Relaxed surfaces of OsBeSi (I4mm)

Miller indices refer to the conventional cell with roughly a = 3.0 Å, c = 7.6 Å. A slab's termination, or an adsorbate's site, needn't be the most stable one. Unless it was free, the lattice is the bulk crystal's, which may come from another functional.

A (110) slab (7 Be, 7 Os and 7 Si atoms), relaxed in r2SCAN:
21
Lattice="4.2251 0 0 -2.1125 3.7957 0 0 0 27.0553" pbc="T T F"
Si 2.113 1.307 7.182
Be 0 2.558 7.187
Os 0 0.015 7.274
Si 0 1.296 9.308
Be 2.113 2.563 9.265
Os 0 3.793 9.327
Si 2.113 1.298 11.417
Be 0 2.545 11.414
Os 2.113 3.788 11.418
Si 0 1.292 13.528
Be 2.113 2.546 13.528
Os 0 3.788 13.528
Si 2.113 1.298 15.638
Be 0 2.545 15.642
Os 2.113 3.788 15.637
Si 0 1.296 17.748
Os 0 3.793 17.729
Be 2.113 2.563 17.791
Os 0 0.015 19.781
Si 2.113 1.307 19.873
Be 0 2.558 19.868

A (001) slab (4 Be, 4 Os and 4 Si atoms), relaxed in r2SCAN with the first 4 atoms held:
12
Lattice="2.9876 0 0 0 2.9876 0 0 0 28.3093" pbc="T T F"
Os 0 0 12.228
Si 1.494 1.494 13.528
Be 0 0 14.781
Os 1.494 1.494 16.024
Be 0 0 7.317
Os 1.494 1.494 8.464
Si 0 0 9.736
Be 1.494 1.494 10.976
Si 0 0 17.32
Be 1.494 1.494 18.581
Os 0 0 19.74
Si 1.494 1.494 21.068

A (101) slab (6 Be, 6 Os and 6 Si atoms), relaxed in r2SCAN with the first 8 atoms held:
18
Lattice="2.9876 0 0 -1.4938 4.0791 0 0 0 30.1293" pbc="T T F"
Be 0 0.188 11.819
Si 0 2.553 12.75
Os 1.494 0.797 13.664
Be 1.494 3.173 14.599
Si 0 1.459 15.53
Os 0 3.782 16.444
Be 1.494 2.079 17.379
Si 0 0.365 18.31
Si 1.494 0.688 7.347
Os 1.494 3.032 8.122
Be 0 1.34 9.059
Si 0 3.654 9.957
Os 1.494 1.89 10.901
Os 0 2.688 19.209
Be 1.494 0.951 20.215
Si 1.494 3.274 21.131
Os 0 1.544 21.944
Be 0 4.015 22.664

A (211) slab (10 Be, 10 Os and 10 Si atoms), relaxed in r2SCAN with the first 12 atoms held:
30
Lattice="4.344 0 0 1.2619 5.927 0 0 0 27.098" pbc="T T F"
Si 4.452 0.809 11.138
Os 2.29 1.944 11.57
Be 4.52 3.104 12.013
Si 2.398 4.259 12.453
Os 4.579 5.393 12.886
Be 1.204 0.626 13.329
Si 3.425 1.781 13.769
Os 1.262 2.915 14.202
Be 3.493 4.075 14.645
Si 1.37 5.23 15.085
Os 2.29 0.438 15.518
Be 4.52 1.598 15.96
Si 4.454 2.487 7.369
Os 2.271 3.435 7.731
Be 4.541 4.691 8.053
Si 2.423 5.707 8.494
Os 3.389 0.959 8.933
Be 1.278 2.099 9.356
Si 3.436 3.304 9.84
Os 1.267 4.43 10.283
Be 3.502 5.584 10.687
Si 2.394 2.761 16.396
Os 4.587 3.881 16.813
Be 2.449 5.017 17.305
Si 3.363 0.345 17.721
Os 1.209 1.409 18.14
Be 3.492 2.631 18.638
Si 1.343 3.608 19.094
Os 3.569 4.882 19.333
Be 1.472 5.826 19.568
